Relaxed crystal structures

In3GaAs4 (P-43m), relaxed in r2SCAN+rVV10:
{"group": "P-43m", "cell": {"a": 5.974}, "sites": [["In", "3c", 0, 0.5, 0.5], ["Ga", "1a", 0, 0, 0], ["As", "4e", 0.2395, 0.2395, 0.2395]]}

In3GaP4 (P-43m), relaxed in r2SCAN+rVV10:
{"group": "P-43m", "cell": {"a": 6.032}, "sites": [["In", "3c", 0, 0.5, 0.5], ["Ga", "1b", 0.5, 0.5, 0.5], ["P", "4e", 0.2622, 0.2622, 0.2622]]}
